Relaxed structures from a DFT study of these cases:
- Cl in place of one Al atom in the top plane of the Al/Ir-terminated IrAl(110) surface
- Cl in place of one Al atom 2.2 Å below the Al/Ir-terminated IrAl(110) surface
- Cl in place of one Al atom 4.4 Å below the Al/Ir-terminated IrAl(110) surface

They can include metastable forms, forms that only their symmetry keeps from distorting, and reference structures, such as a clean host or a free molecule. Many lattices were held, and may come from another functional. Learned potentials proposed many of the starting structures, and made any amorphous part.

A slab (23 Al, 1 Cl and 24 Ir atoms), relaxed in rev-vdW-DF2 with the first 16 atoms held:
48
Lattice="7.3646 0 0 -2.4549 6.9434 0 0 0 24.1" pbc="T T F"
Al 3.682 0 5.5
Ir 6.137 0.868 5.5
Al 1.227 1.736 5.5
Ir 3.682 2.604 5.5
Al -1.227 3.472 5.5
Ir 1.227 4.34 5.5
Al 3.682 5.207 5.5
Ir -1.227 6.075 5.5
Al 0 0 7.626
Ir 2.455 0.868 7.626
Al 4.91 1.736 7.626
Ir 0 2.604 7.626
Al 2.455 3.472 7.626
Ir 4.91 4.34 7.626
Al 0 5.207 7.626
Ir 2.455 6.075 7.626
Al 3.683 0.001 9.738
Ir 6.132 0.872 9.747
Al 1.226 1.735 9.736
Al -1.227 3.471 9.738
Al 3.683 5.21 9.736
Ir -1.226 6.075 9.744
Ir 3.682 2.604 9.757
Ir 1.23 4.338 9.763
Ir 2.449 0.862 11.85
Ir 4.915 4.348 11.849
Al 7.355 0.007 11.877
Al 4.899 1.745 11.92
Ir -0.008 2.59 11.858
Al 2.459 3.47 11.903
Al 0.011 5.201 11.894
Ir 2.466 6.089 11.859
Ir 1.206 4.357 13.945
Ir -1.247 6.091 13.913
Al 3.689 -0.001 14.027
Ir 6.151 0.861 13.981
Al 1.258 1.765 14.021
Ir 3.685 2.604 13.974
Al -1.223 3.468 14.027
Al 3.666 5.172 14.021
Ir 2.432 0.824 15.991
Ir 0.023 2.546 16.01
Ir 4.946 4.381 15.991
Ir 2.521 6.077 16.01
Al 4.922 1.73 16.198
Al -0.071 5.263 16.153
Al 0.006 0 16.266
Cl 1.462 4.156 17.543

A slab (23 Al, 1 Cl and 24 Ir atoms), relaxed in rev-vdW-DF2 with the first 16 atoms held:
48
Lattice="7.3646 0 0 -2.4549 6.9434 0 0 0 24.1" pbc="T T F"
Al 3.682 0 5.5
Ir 6.137 0.868 5.5
Al 1.227 1.736 5.5
Ir 3.682 2.604 5.5
Al -1.227 3.472 5.5
Ir 1.227 4.34 5.5
Al 3.682 5.207 5.5
Ir -1.227 6.075 5.5
Al 0 0 7.626
Ir 2.455 0.868 7.626
Al 4.91 1.736 7.626
Ir 0 2.604 7.626
Al 2.455 3.472 7.626
Ir 4.91 4.34 7.626
Al 0 5.207 7.626
Ir 2.455 6.075 7.626
Ir 6.132 0.867 9.747
Al 1.225 1.733 9.739
Al 6.136 3.469 9.739
Al 3.681 5.206 9.733
Ir -1.226 6.07 9.747
Al 1.225 6.942 9.739
Ir 3.679 2.601 9.754
Ir 1.226 4.336 9.754
Ir 4.907 4.343 11.847
Ir 2.46 6.073 11.847
Al 0.001 0 11.88
Ir 2.448 0.859 11.859
Al 4.892 1.746 11.903
Ir -0.006 2.594 11.859
Al 2.452 3.468 11.9
Al 0.016 5.194 11.903
Ir 6.129 0.856 13.927
Ir -1.236 6.063 13.927
Al 1.248 1.765 14.041
Ir 3.687 2.611 13.969
Al 6.122 3.477 14.026
Ir 1.232 4.347 13.969
Al 3.667 5.186 14.039
Al 1.238 6.931 14.026
Ir 2.472 0.828 15.994
Ir -0.043 2.606 15.994
Ir 4.945 4.469 16.061
Ir 2.566 6.152 16.062
Al 0.057 0.081 16.191
Al 4.912 1.783 16.181
Al 0.044 5.225 16.181
Cl 3.168 4.48 17.746

A slab (23 Al, 1 Cl and 24 Ir atoms), relaxed in rev-vdW-DF2 with the first 16 atoms held:
48
Lattice="7.3646 0 0 -2.4549 6.9434 0 0 0 24.1" pbc="T T F"
Al 3.682 0 5.5
Ir 6.137 0.868 5.5
Al 1.227 1.736 5.5
Ir 3.682 2.604 5.5
Al -1.227 3.472 5.5
Ir 1.227 4.34 5.5
Al 3.682 5.207 5.5
Ir -1.227 6.075 5.5
Al 0 0 7.626
Ir 2.455 0.868 7.626
Al 4.91 1.736 7.626
Ir 0 2.604 7.626
Al 2.455 3.472 7.626
Ir 4.91 4.34 7.626
Al 0 5.207 7.626
Ir 2.455 6.075 7.626
Ir 6.134 0.86 9.734
Al 1.224 1.74 9.75
Ir 3.676 2.598 9.734
Al -1.226 3.474 9.745
Ir 1.227 4.353 9.749
Al 3.688 5.206 9.75
Ir -1.215 6.079 9.749
Al 1.226 6.941 9.741
Ir 0.023 2.587 11.828
Ir 4.887 4.355 11.827
Ir 2.472 0.858 11.855
Al 4.927 1.759 11.857
Al 2.44 3.483 11.88
Ir 2.44 6.088 11.855
Al -2.439 6.933 11.88
Al -0.026 5.171 11.968
Ir 6.158 0.85 13.91
Ir 3.659 2.617 13.91
Al 1.263 1.725 14.007
Ir 1.274 4.346 14.003
Al 3.661 5.237 14.007
Ir -1.236 6.121 14.003
Al 3.682 -0.001 14.073
Cl 5.921 3.164 14.531
Ir 2.488 0.922 16.087
Ir 0.126 2.566 16.092
Ir 4.833 4.445 16.092
Ir 2.496 6.124 16.087
Al 0.054 5.283 16.243
Al 0.047 0.015 16.411
Al 2.454 3.521 16.411
Al 4.876 1.688 16.68

A slab (23 Al, 1 Cl and 24 Ir atoms), relaxed in rev-vdW-DF2 with the first 16 atoms held:
48
Lattice="7.3646 0 0 -2.4549 6.9434 0 0 0 24.1" pbc="T T F"
Al 3.682 0 5.5
Ir 6.137 0.868 5.5
Al 1.227 1.736 5.5
Ir 3.682 2.604 5.5
Al -1.227 3.472 5.5
Ir 1.227 4.34 5.5
Al 3.682 5.207 5.5
Ir -1.227 6.075 5.5
Al 0 0 7.626
Ir 2.455 0.868 7.626
Al 4.91 1.736 7.626
Ir 0 2.604 7.626
Al 2.455 3.472 7.626
Ir 4.91 4.34 7.626
Al 0 5.207 7.626
Ir 2.455 6.075 7.626
Ir 6.106 0.89 9.715
Ir 3.667 2.614 9.741
Ir 1.242 4.329 9.741
Ir -1.196 6.053 9.715
Al 3.682 -0.001 9.751
Al 1.215 1.718 9.763
Al -1.228 3.471 9.751
Al 3.694 5.225 9.763
Ir 2.501 0.894 11.89
Al 4.891 1.748 11.885
Ir 0.01 2.656 11.89
Al 2.454 3.47 11.922
Ir 4.899 4.286 11.89
Al 0.018 5.194 11.885
Ir 2.408 6.047 11.89
Cl 4.909 6.942 12.096
Ir 6.113 0.883 13.976
Ir 3.684 2.6 14.005
Ir 1.224 4.339 14.005
Ir -1.203 6.057 13.976
Al 1.252 1.769 14.112
Al 6.137 3.471 14.095
Al 3.657 5.171 14.112
Al 1.227 6.942 14.095
Ir 2.453 0.86 16.095
Ir -0.006 2.599 16.095
Ir 4.913 4.34 16.095
Ir 2.454 6.079 16.095
Al 4.912 1.731 16.334
Al 2.454 3.469 16.33
Al -0.004 5.207 16.334
Al 4.909 6.941 16.367
